Relaxed structures: Cmc21 BaMgF4(010) on R-3m Ba3Nb2O8(01-12)

2 cells of BaMgF4(010) on 1 of Ba3Nb2O8(01-12), with [001] along [2-1-10]; the film is strained by +4.2% and −3.7% in the plane and +0.0% along its normal. The learned potential PET-MAD placed the film on the substrate, for up to three pairs of terminations. DFT then relaxed up to 6 Å on each side of the interface, with the rest of the substrate held and the rest of the film rigid, and the same atoms of each slab alone.

The interface (24 Ba, 48 F, 12 Mg, 8 Nb and 32 O atoms), relaxed in r2SCAN+rVV10:
124
Lattice="6.0061 0 0 0 7.9162 0 0 0 53.76" pbc="T T F"
O 5.458 5.894 6.981
Ba 3.135 4.947 7.557
O 5.462 0.849 7.948
Nb 5.957 7.051 8.314
O 1.791 6.821 8.782
O 1.66 3.398 9.146
O 4.47 3.59 9.278
Ba 3.26 1.135 9.424
O 4.791 6.671 9.725
Nb 0.084 3.256 10.13
O 5.942 1.651 11.027
Ba 3.021 5.156 11.172
O 0.237 4.549 11.445
O 2.933 7.822 11.782
Ba 6.002 7.215 12.137
O 3.044 2.883 12.337
Nb 3.003 1.216 13.103
O 1.495 5.683 13.815
O 4.511 5.683 13.815
Ba 0 3.359 13.987
O 1.495 1.036 14.159
O 4.511 1.036 14.159
Nb 3.003 5.503 14.871
O 3.003 3.849 15.677
Ba 0 7.45 15.851
O 3.003 6.827 16.163
O 0 2.17 16.487
Ba 3.003 1.547 16.799
O 0 5.148 16.973
Nb 0 3.494 17.778
O 1.508 0.045 18.49
O 4.498 0.045 18.49
Ba 3.003 5.638 18.663
O 1.508 3.314 18.835
O 4.498 3.314 18.835
Nb 0 7.781 19.547
O 0.004 6.117 20.309
Ba 3.013 1.794 20.498
O 5.919 1.175 20.861
O 3.175 4.471 21.211
Ba 5.996 3.858 21.515
O 2.827 7.394 21.685
Nb 3.031 5.764 22.528
O 1.765 2.301 22.884
Ba 0.257 7.904 23.223
O 1.423 5.471 23.405
O 4.617 5.69 23.496
O 4.728 2.284 23.594
Nb 2.981 2.122 24.255
O 2.541 0.442 24.913
Ba 5.959 4.171 25.206
O 2.604 3.491 25.423
F 4.575 1.94 26.831
F 4.527 5.652 26.888
F 1.223 5.712 27.246
Ba 2.939 7.741 27.349
F 1.299 1.82 27.419
Ba 2.869 3.779 27.947
Mg 5.695 1.787 28.449
Mg 5.699 5.795 28.47
F 5.621 7.742 28.519
F 5.64 3.795 28.604
F 3.884 1.734 29.394
F 3.911 5.831 29.427
F 0.893 5.756 30.032
F 0.828 1.823 30.088
F 2.644 3.784 30.818
F 2.58 7.747 30.903
Mg 2.699 1.781 30.97
Mg 2.708 5.794 30.976
Ba 5.923 7.748 31.832
Ba 5.935 3.787 31.851
F 4.251 1.809 32.144
F 4.251 5.767 32.144
F 1.536 1.811 32.554
F 1.536 5.769 32.554
F 4.541 3.786 34.076
F 4.541 7.744 34.076
F 1.25 3.786 34.488
F 1.25 7.744 34.488
Ba 2.923 1.808 34.788
Ba 2.923 5.766 34.788
Mg 5.705 3.787 35.65
Mg 5.705 7.745 35.65
F 5.624 1.808 35.798
F 5.624 5.766 35.798
F 3.876 3.79 36.543
F 3.876 7.748 36.543
F 0.873 3.788 37.211
F 0.873 7.746 37.211
F 2.622 1.81 37.956
F 2.622 5.768 37.956
Mg 2.702 3.789 38.104
Mg 2.702 7.748 38.104
Ba 5.926 1.81 38.963
Ba 5.926 5.768 38.963
F 4.251 3.788 39.267
F 4.251 7.746 39.267
F 1.536 3.79 39.677
F 1.536 7.748 39.677
F 4.541 1.807 41.199
F 4.541 5.765 41.199
F 1.25 1.807 41.611
F 1.25 5.765 41.611
Ba 2.923 3.787 41.911
Ba 2.923 7.745 41.911
Mg 5.705 1.807 42.774
Mg 5.705 5.765 42.774
F 5.622 3.785 42.947
F 5.622 7.744 42.947
F 3.884 1.808 43.697
F 3.884 5.766 43.697
F 0.937 1.806 44.287
F 0.937 5.764 44.287
F 2.652 3.786 45.149
F 2.652 7.744 45.149
Mg 2.751 1.808 45.351
Mg 2.751 5.766 45.351
Ba 5.972 3.787 45.933
Ba 5.972 7.745 45.933
F 4.385 1.808 46.381
F 4.385 5.766 46.381
F 1.432 1.81 46.801
F 1.432 5.768 46.801

The strained slab of Cmc21 BaMgF4(010) alone (12 Ba, 48 F and 12 Mg atoms), relaxed in r2SCAN+rVV10:
72
Lattice="6.0061 0 0 0 7.9162 0 0 0 33.6" pbc="T T F"
F 4.43 1.827 6.877
F 4.427 5.776 6.877
F 1.376 1.817 7.281
F 1.377 5.782 7.279
Ba 2.966 7.758 7.741
Ba 2.954 3.8 7.756
Mg 5.755 1.821 8.315
Mg 5.755 5.778 8.314
F 5.668 3.799 8.527
F 5.655 7.757 8.522
F 3.952 1.819 9.394
F 3.952 5.776 9.394
F 0.898 1.82 9.963
F 0.896 5.783 9.963
F 2.62 3.799 10.723
F 2.627 7.758 10.724
Mg 2.707 1.819 10.906
Mg 2.706 5.78 10.906
Ba 5.922 3.8 11.733
Ba 5.92 7.758 11.732
F 4.255 1.82 12.066
F 4.255 5.778 12.066
F 1.54 1.823 12.476
F 1.54 5.781 12.476
F 4.545 3.798 13.998
F 4.545 7.756 13.998
F 1.253 3.798 14.409
F 1.253 7.756 14.409
Ba 2.927 1.82 14.71
Ba 2.927 5.778 14.71
Mg 5.709 3.799 15.572
Mg 5.709 7.757 15.572
F 5.628 1.82 15.72
F 5.628 5.778 15.72
F 3.88 3.801 16.465
F 3.88 7.759 16.465
F 0.877 3.8 17.132
F 0.877 7.758 17.132
F 2.626 1.821 17.878
F 2.626 5.78 17.878
Mg 2.705 3.801 18.026
Mg 2.705 7.759 18.026
Ba 5.929 1.822 18.885
Ba 5.929 5.78 18.885
F 4.255 3.799 19.189
F 4.255 7.757 19.189
F 1.54 3.801 19.599
F 1.54 7.76 19.599
F 4.545 1.819 21.121
F 4.545 5.777 21.121
F 1.253 1.819 21.532
F 1.253 5.777 21.532
Ba 2.927 3.799 21.833
Ba 2.927 7.757 21.833
Mg 5.709 1.818 22.696
Mg 5.709 5.776 22.696
F 5.625 3.797 22.869
F 5.625 7.755 22.869
F 3.888 1.82 23.619
F 3.888 5.778 23.619
F 0.941 1.818 24.209
F 0.941 5.776 24.209
F 2.656 3.798 25.071
F 2.656 7.756 25.071
Mg 2.755 1.819 25.273
Mg 2.755 5.777 25.273
Ba 5.976 3.798 25.855
Ba 5.976 7.757 25.855
F 4.389 1.819 26.303
F 4.389 5.777 26.303
F 1.436 1.822 26.723
F 1.436 5.78 26.723
